Relaxed point defects in LaLuO2 (R-3m)

Each is one defect in a periodic cell, named by the atoms that it adds and removes. Nearby atoms may have rearranged, and its site needn't be the most stable one. Unless it was free, the lattice is the bulk crystal's, which may come from another functional.

One O vacancy (La12Lu12O23), relaxed in r2SCAN:
47
Lattice="-6.7927 1.9609 -6.0249 -1.6982 -6.8631 -6.0249 -3.3963 -7.8435 6.0249" pbc="T T T"
Lu -6.762 -5.899 -9.071
O -6.786 -7.853 -7.911
O -5.076 -4.91 -7.904
O -6.79 -1.941 -7.904
La -10.192 -9.805 -6.025
La -8.492 -6.891 -6.026
La -5.102 -6.86 -6.029
La -1.699 -6.864 -6.011
La -6.766 -3.906 -6.017
La -3.393 -3.922 -6.021
La -5.093 -0.978 -6.021
O -6.793 -5.885 -4.15
O -8.493 -2.941 -4.15
O -10.185 -11.763 -4.131
O -8.498 -8.842 -4.13
O -5.114 -8.835 -4.149
O -3.397 -5.882 -4.134
O -5.081 -2.933 -4.13
O -6.792 -0.001 -4.134
Lu -3.431 -7.864 -3.054
Lu -8.497 -10.789 -2.989
Lu -5.101 -10.792 -3.014
Lu -10.185 -7.837 -3.011
Lu -6.802 -7.845 -3.014
Lu -8.488 -4.9 -3.024
Lu -5.091 -4.904 -3.009
Lu -1.697 -4.867 -3.046
Lu -6.793 -1.957 -3.009
Lu -3.393 -1.959 -3.005
O -5.089 -12.751 -1.884
O -6.789 -9.803 -1.88
O -3.407 -9.822 -1.892
O -8.493 -6.856 -1.884
O -5.115 -6.864 -1.892
O -6.798 -3.925 -1.887
O -3.401 -3.911 -1.886
O -1.692 -0.977 -1.88
La -5.083 -8.817 -0.01
La -6.795 -5.885 0
La -3.421 -5.869 -0.001
La -5.098 -2.943 0
La -1.699 -2.949 -0.004
O -5.09 -10.77 1.878
O -6.777 -7.847 1.878
O -3.392 -7.841 1.874
O -5.113 -4.899 1.895
Lu -5.087 -6.863 3.014
